Relaxed structures: P21/m TaS3(10-1) on Fm-3m Al(100)

3 cells of TaS3(10-1) on 19 of Al(100), with [010] along [015]; the film is strained by +1.3% and −1.2% in the plane and +0.1% along its normal. The learned potential PET-MAD placed the film on the substrate, for up to three pairs of terminations. DFT then relaxed up to 6 Å on each side of the interface, with the rest of the substrate held and the rest of the film rigid, and the same atoms of each slab alone.

The interface (114 Al, 108 S and 36 Ta atoms), relaxed in r2SCAN+rVV10:
258
Lattice="-8.4381 -5.6254 0 5.6254 -14.0635 0 0 0 43.2" pbc="T T F"
Al -1.409 -18.286 7.285
Al -4.221 -15.473 7.285
Al -1.409 -15.473 7.285
Al 1.404 -15.473 7.285
Al -4.221 -12.661 7.285
Al -1.409 -12.661 7.285
Al 1.404 -12.661 7.285
Al 4.217 -12.661 7.285
Al -4.221 -9.848 7.285
Al -1.409 -9.848 7.285
Al 1.404 -9.848 7.285
Al -7.034 -7.035 7.285
Al -4.221 -7.035 7.285
Al -1.409 -7.035 7.285
Al 1.404 -7.035 7.285
Al -4.221 -4.222 7.285
Al -1.409 -4.223 7.285
Al 1.404 -4.223 7.285
Al -1.409 -1.41 7.285
Al -2.815 -16.878 9.314
Al -0.003 -16.878 9.314
Al -2.815 -14.065 9.314
Al -0.003 -14.065 9.314
Al 2.81 -14.065 9.314
Al -5.628 -11.252 9.314
Al -2.815 -11.252 9.314
Al -0.003 -11.252 9.314
Al 2.81 -11.252 9.314
Al -5.628 -8.44 9.314
Al -2.815 -8.44 9.314
Al -0.003 -8.44 9.314
Al 2.81 -8.44 9.314
Al -5.628 -5.627 9.314
Al -2.815 -5.627 9.314
Al -0.003 -5.627 9.314
Al -2.815 -2.814 9.314
Al -0.003 -2.814 9.314
Al -0.003 -0.002 9.314
Al -1.407 -18.283 11.328
Al -4.219 -15.47 11.328
Al -1.407 -15.47 11.328
Al 1.406 -15.47 11.328
Al -4.219 -12.657 11.328
Al -1.407 -12.657 11.328
Al 1.406 -12.657 11.328
Al 4.219 -12.657 11.328
Al -4.219 -9.845 11.328
Al -1.407 -9.845 11.328
Al 1.406 -9.845 11.328
Al -7.032 -7.032 11.328
Al -4.219 -7.032 11.328
Al -1.407 -7.032 11.328
Al 1.406 -7.032 11.328
Al -4.219 -4.219 11.328
Al -1.407 -4.219 11.328
Al 1.406 -4.219 11.328
Al -1.407 -1.407 11.328
Al -0.008 -16.906 13.302
Al -2.809 -14.08 13.316
Al 0.026 -14.094 13.313
Al 5.6 -14.054 13.317
Al -5.607 -11.217 13.307
Al 2.827 -8.461 13.321
Al -5.644 -8.426 13.303
Al -2.82 -8.443 13.308
Al 0.016 -8.444 13.326
Al -5.648 -5.631 13.318
Al -2.825 -5.633 13.292
Al -0.017 -5.628 13.295
Al -2.84 -2.791 13.299
Al -0.004 -2.822 13.292
Al -2.844 -16.875 13.354
Al 2.812 -14.048 13.36
Al -2.784 -11.267 13.357
Al 0.037 -11.237 13.361
Al 2.801 -11.25 13.38
Al 1.432 -6.951 15.219
Al -1.465 -18.293 15.336
Al -1.276 -12.762 15.293
Al -4.261 -12.695 15.346
Al -4.19 -9.8 15.342
Al -1.35 -9.781 15.345
Al -7.074 -7.029 15.292
Al -4.233 -7.031 15.276
Al -4.261 -4.233 15.294
Al -1.454 -4.223 15.255
Al 1.362 -4.185 15.346
Al -1.425 -1.419 15.303
Al -4.223 -15.487 15.412
Al -1.421 -15.538 15.351
Al 1.351 -15.512 15.362
Al -1.443 -7.03 15.362
Al 1.43 -12.691 15.469
Al 4.18 -12.627 15.495
Al 1.481 -9.799 15.523
Al -2.697 -11.39 17.048
Al -0.122 -16.918 17.341
Al -2.672 -14.126 17.269
Al -5.709 -11.186 17.33
Al -5.652 -8.336 17.28
Al 0.29 -8.072 17.303
Al -5.671 -5.585 17.285
Al -0.234 -5.395 17.347
Al -2.852 -3.056 17.317
Al 2.831 -14.404 17.358
Al 5.595 -14.035 17.367
Al -0.038 -11.198 17.395
Al -2.942 -5.913 17.425
Al -0.012 -2.712 17.383
Al 0.048 -14.075 17.678
Al -3.001 -16.883 17.762
Al 2.485 -11.841 18.064
Al 3.372 -9.289 18.09
Al -3.125 -8.38 18.681
S 2.111 -7.383 18.693
S -3.854 -10.674 18.832
S -0.905 -9.239 18.83
S -0.332 -14.905 20.201
S 2.447 -13.06 20.241
S -3.128 -16.893 20.278
S -2.043 -12.637 20.418
S -7.215 -5.165 20.368
S -4.4 -3.268 20.365
S -1.595 -1.397 20.382
S -4.756 -14.575 20.521
S 0.896 -10.737 20.507
S -0.444 -3.109 20.638
S -6.063 -6.881 20.68
S -3.263 -4.991 20.657
S -0.102 -6.598 20.848
S -5.834 -10.386 20.968
S -2.963 -8.457 20.995
Ta -3.509 -10.838 21.39
Ta -0.497 -8.84 21.389
Ta 2.217 -7.051 21.359
Ta -2.47 -14.826 21.589
Ta 0.242 -12.92 21.608
Ta 3.109 -11.12 21.671
Ta -5.36 -4.884 22.07
Ta -2.548 -3.015 22.07
Ta 0.264 -1.145 22.07
S -1.143 -16.886 22.732
S 1.656 -15.005 22.732
S 4.474 -13.146 22.744
S -1.288 -10.873 22.707
S -4.083 -12.77 22.768
S 1.559 -9.018 22.777
S -6.897 -8.629 23.198
S -4.091 -6.737 23.212
S -1.268 -4.881 23.189
S -3.904 -15.791 23.446
S -1.126 -13.91 23.44
S 1.675 -12.05 23.462
S -4.001 -9.836 23.782
S -1.181 -7.962 23.772
S 1.625 -6.101 23.776
S -6.882 -5.661 23.883
S -4.068 -3.783 23.885
S -1.256 -1.914 23.885
Ta -2.658 -17.703 24.59
Ta 0.155 -15.828 24.59
Ta 2.967 -13.953 24.59
Ta -5.479 -7.686 25.036
Ta -2.667 -5.81 25.036
Ta 0.146 -3.935 25.036
Ta -4.707 -11.792 25.125
Ta -1.894 -9.917 25.125
Ta 0.918 -8.042 25.125
S -2.287 -12.354 25.598
S 0.526 -10.479 25.598
S 3.339 -8.604 25.598
S -1.935 -15.76 25.992
S 0.877 -13.885 25.992
S 3.69 -12.01 25.992
S -0.752 -17.49 26.249
S 2.061 -15.614 26.249
S 4.874 -13.739 26.249
S -6.035 -9.867 26.175
S -3.223 -7.992 26.175
S -0.41 -6.117 26.175
S -7.622 -7.548 26.285
S -4.809 -5.673 26.285
S -1.996 -3.797 26.285
S -3.162 -11.075 26.971
S -0.349 -9.2 26.971
S 2.463 -7.325 26.971
S -3.052 -14.136 28.611
S -0.239 -12.261 28.611
S 2.573 -10.386 28.611
S -5.461 -7.717 29.338
S -2.649 -5.842 29.338
S -7.032 -5.478 29.3
S 0.164 -3.967 29.338
S -4.22 -3.603 29.3
S -1.407 -1.728 29.3
S -2.991 -17.221 29.407
S -0.178 -15.345 29.407
S 2.634 -13.47 29.407
S -4.285 -9.455 29.589
S -1.472 -7.58 29.589
S 1.341 -5.705 29.589
S -3.93 -12.858 29.983
S -1.117 -10.983 29.983
S 1.695 -9.108 29.983
Ta -0.734 -17.525 30.547
Ta 2.079 -15.65 30.547
Ta -4.322 -15.295 30.457
Ta 4.891 -13.774 30.547
Ta -1.509 -13.42 30.457
Ta 1.304 -11.544 30.457
Ta -6.372 -9.385 30.994
Ta -3.559 -7.51 30.994
Ta -0.746 -5.635 30.994
S -4.957 -5.487 31.719
S -2.144 -3.612 31.719
S 0.668 -1.737 31.719
S -2.209 -15.409 31.767
S 0.604 -13.534 31.767
S 3.416 -11.659 31.767
S -5.067 -11.285 32.124
S -2.254 -9.41 32.124
S 0.558 -7.535 32.124
S -2.121 -18.477 32.419
S 0.692 -16.602 32.419
S 3.504 -14.726 32.419
S -2.161 -12.492 32.791
S 0.651 -10.617 32.791
S 3.464 -8.741 32.791
S -5.045 -8.333 32.82
S -2.232 -6.458 32.82
S 0.58 -4.583 32.82
Ta -6.444 -6.307 33.546
Ta -3.631 -4.432 33.546
Ta -0.818 -2.557 33.546
Ta -3.629 -10.373 34
Ta -0.816 -8.498 34
Ta 1.997 -6.623 34
Ta -2.862 -14.483 34.102
Ta -0.049 -12.608 34.102
Ta 2.764 -10.733 34.102
S -3.261 -16.919 34.599
S -0.448 -15.044 34.599
S 2.365 -13.168 34.599
S -5.727 -4.357 34.951
S -2.914 -2.482 34.951
S -0.101 -0.607 34.951
S -4.186 -12.548 35.13
S -1.374 -10.673 35.13
S 1.439 -8.798 35.13
S -5.773 -10.233 35.228
S -2.96 -8.358 35.228
S -7.357 -7.964 35.217
S -0.148 -6.483 35.228
S -4.545 -6.089 35.217
S -1.732 -4.214 35.217
S -4.137 -15.63 35.962
S -1.324 -13.755 35.962
S 1.488 -11.88 35.962

The strained slab of P21/m TaS3(10-1) alone (108 S and 36 Ta atoms), relaxed in r2SCAN+rVV10:
144
Lattice="-8.4381 -5.6254 0 5.6254 -14.0635 0 0 0 30.24" pbc="T T F"
S -4.896 -11.489 6.948
S -2.083 -9.613 6.948
S 0.73 -7.738 6.948
S -3.257 -16.881 7.683
S -0.444 -15.005 7.683
S 2.368 -13.13 7.683
S -7.324 -5.049 7.709
S -4.511 -3.174 7.709
S -1.698 -1.299 7.709
S -4.848 -14.566 7.776
S -2.035 -12.691 7.776
S 0.778 -10.816 7.776
S -6.136 -6.808 7.945
S -3.324 -4.933 7.945
S -0.511 -3.057 7.945
S -5.776 -10.192 8.307
S -2.963 -8.317 8.307
S -0.151 -6.442 8.307
Ta -3.358 -10.757 8.806
Ta -0.546 -8.882 8.806
Ta 2.267 -7.007 8.806
Ta -2.594 -14.861 8.92
Ta 0.219 -12.986 8.92
Ta 3.031 -11.11 8.92
Ta -5.412 -4.859 9.351
Ta -2.599 -2.984 9.351
Ta 0.214 -1.109 9.351
S -1.185 -16.895 10.085
S 1.628 -15.02 10.085
S 4.44 -13.145 10.085
S -4.063 -12.744 10.128
S -1.25 -10.869 10.128
S 1.563 -8.993 10.128
S -6.916 -8.633 10.486
S -4.103 -6.758 10.486
S -1.29 -4.883 10.486
S -3.979 -15.812 10.795
S -1.166 -13.937 10.795
S 1.647 -12.062 10.795
S -4.022 -9.814 11.136
S -1.21 -7.939 11.136
S 1.603 -6.063 11.136
S -6.897 -5.679 11.189
S -4.085 -3.804 11.189
S -1.272 -1.929 11.189
Ta -2.67 -17.719 11.918
Ta 0.142 -15.844 11.918
Ta 2.955 -13.969 11.918
Ta -5.492 -7.702 12.364
Ta -2.679 -5.827 12.364
Ta 0.134 -3.951 12.364
Ta -4.719 -11.808 12.453
Ta -1.907 -9.933 12.453
Ta 0.906 -8.058 12.453
S -2.299 -12.37 12.926
S 0.514 -10.495 12.926
S 3.326 -8.62 12.926
S -1.948 -15.776 13.32
S 0.865 -13.901 13.32
S 3.678 -12.026 13.32
S -6.048 -9.883 13.503
S -3.235 -8.008 13.503
S -0.423 -6.133 13.503
S -0.764 -17.506 13.577
S 2.048 -15.63 13.577
S 4.861 -13.755 13.577
S -7.634 -7.564 13.612
S -4.821 -5.689 13.612
S -2.009 -3.813 13.612
S -3.174 -11.091 14.299
S -0.362 -9.216 14.299
S 2.451 -7.341 14.299
S -3.064 -14.152 15.939
S -0.252 -12.277 15.939
S 2.561 -10.402 15.939
S -7.045 -5.494 16.628
S -4.232 -3.619 16.628
S -1.419 -1.744 16.628
S -3.003 -17.237 16.735
S -0.191 -15.361 16.735
S 2.622 -13.486 16.735
S -5.474 -7.734 16.666
S -2.661 -5.858 16.666
S 0.151 -3.983 16.666
S -4.297 -9.471 16.917
S -1.484 -7.596 16.917
S 1.328 -5.721 16.917
S -3.943 -12.875 17.311
S -1.13 -10.999 17.311
S 1.683 -9.124 17.311
Ta -4.334 -15.311 17.785
Ta -1.521 -13.436 17.785
Ta 1.291 -11.561 17.785
Ta -0.746 -17.541 17.875
Ta 2.066 -15.666 17.875
Ta 4.879 -13.791 17.875
Ta -6.384 -9.401 18.321
Ta -3.571 -7.526 18.321
Ta -0.759 -5.651 18.321
S -4.97 -5.503 19.047
S -2.157 -3.628 19.047
S 0.656 -1.753 19.047
S -2.221 -15.426 19.095
S 0.591 -13.55 19.095
S 3.404 -11.675 19.095
S -5.079 -11.301 19.452
S -2.267 -9.426 19.452
S 0.546 -7.551 19.452
S -2.133 -18.493 19.747
S 0.679 -16.618 19.747
S 3.492 -14.742 19.747
S -2.174 -12.508 20.119
S 0.639 -10.633 20.119
S 3.452 -8.757 20.119
S -5.057 -8.349 20.148
S -2.245 -6.474 20.148
S 0.568 -4.599 20.148
Ta -6.456 -6.323 20.874
Ta -3.643 -4.448 20.874
Ta -0.83 -2.573 20.874
Ta -3.641 -10.389 21.328
Ta -0.828 -8.514 21.328
Ta 1.984 -6.639 21.328
Ta -2.874 -14.499 21.43
Ta -0.061 -12.624 21.43
Ta 2.751 -10.749 21.43
S -3.273 -16.935 21.927
S -0.46 -15.06 21.927
S 2.352 -13.185 21.927
S -5.739 -4.373 22.279
S -2.926 -2.498 22.279
S -0.114 -0.623 22.279
S -4.199 -12.565 22.458
S -1.386 -10.69 22.458
S 1.426 -8.814 22.458
S -7.37 -7.981 22.545
S -4.557 -6.105 22.545
S -1.745 -4.23 22.545
S -5.785 -10.249 22.556
S -2.973 -8.374 22.556
S -0.16 -6.499 22.556
S -4.149 -15.646 23.29
S -1.337 -13.771 23.29
S 1.476 -11.896 23.29
